Relaxed structures: Cmcm TlI(010) on R-3c Al2O3(01-12)

1 cell of TlI(010) on 1 of Al2O3(01-12), with [100] along [2-1-10]; the film is strained by +3.4% and −1.9% in the plane and −0.1% along its normal. The learned potential PET-MAD placed the film on the substrate, for up to three pairs of terminations. DFT then relaxed up to 6 Å on each side of the interface, with the rest of the substrate held and the rest of the film rigid, and the same atoms of each slab alone.

The interface (20 Al, 6 I, 30 O and 6 Tl atoms), relaxed in r2SCAN+rVV10:
62
Lattice="4.7491 0 0 0 5.1145 0 0 0 50.4" pbc="T T F"
O 3.141 1.017 7.681
O 3.983 3.575 7.682
Al 4.614 0.123 8.09
Al 2.51 2.68 8.09
O 0.93 1.597 8.595
O 1.445 4.154 8.596
Al 2.357 0.474 9.371
Al 0.019 3.032 9.371
O 3.11 2.291 9.82
O 4.014 4.849 9.821
O 1.638 0.562 11.097
O 0.736 3.118 11.097
Al 2.376 2.348 11.483
Al 4.748 4.905 11.484
O 3.829 1.233 12.19
O 3.295 3.791 12.19
Al 2.375 0.119 12.898
Al 0 2.676 12.898
O 1.647 1.909 13.254
O 0.727 4.466 13.254
O 3.102 0.206 14.599
O 4.022 2.763 14.599
Al 2.375 1.996 14.954
Al 0 4.553 14.954
O 0.92 0.881 15.662
O 1.454 3.438 15.662
Al 0 2.323 16.37
Al 2.375 4.881 16.37
O 3.102 1.556 16.726
O 4.022 4.114 16.726
O 0.727 2.411 18.071
O 1.647 4.968 18.071
Al 2.375 1.643 18.426
Al 0 4.201 18.426
O 3.829 0.528 19.12
O 3.295 3.083 19.121
Al 4.748 1.966 19.842
Al 2.371 4.526 19.826
O 1.645 1.201 20.224
O 0.732 3.755 20.22
O 4.026 2.026 21.522
O 3.108 4.577 21.484
Al 2.371 1.295 21.945
Al 0.003 3.824 21.938
O 0.926 0.15 22.701
O 1.435 2.721 22.711
Al 2.469 4.201 23.18
Al 4.648 1.629 23.328
O 3.134 0.737 23.624
O 3.952 3.319 23.64
I 0.88 1.554 26.215
Tl 3.424 4.14 26.21
I 3.103 4.017 29.571
Tl 0.718 1.465 29.748
Tl 0.727 4.017 32.563
I 3.101 1.46 32.961
I 0.727 4.017 35.88
Tl 3.101 1.46 36.278
Tl 3.097 4.02 39.024
I 0.729 1.465 39.387
I 3.089 4.014 42.33
Tl 0.717 1.449 42.691

The strained slab of Cmcm TlI(010) alone (6 I and 6 Tl atoms), relaxed in r2SCAN+rVV10:
12
Lattice="4.7491 0 0 0 5.1145 0 0 0 30.24" pbc="T T F"
Tl 3.101 3.999 6.851
I 0.724 1.451 7.194
I 3.104 4.005 10.148
Tl 0.728 1.449 10.505
Tl 0.728 4.003 13.261
I 3.103 1.445 13.659
I 0.728 4.003 16.578
Tl 3.103 1.445 16.976
Tl 3.099 4.005 19.722
I 0.73 1.45 20.085
I 3.091 4 23.028
Tl 0.719 1.435 23.389
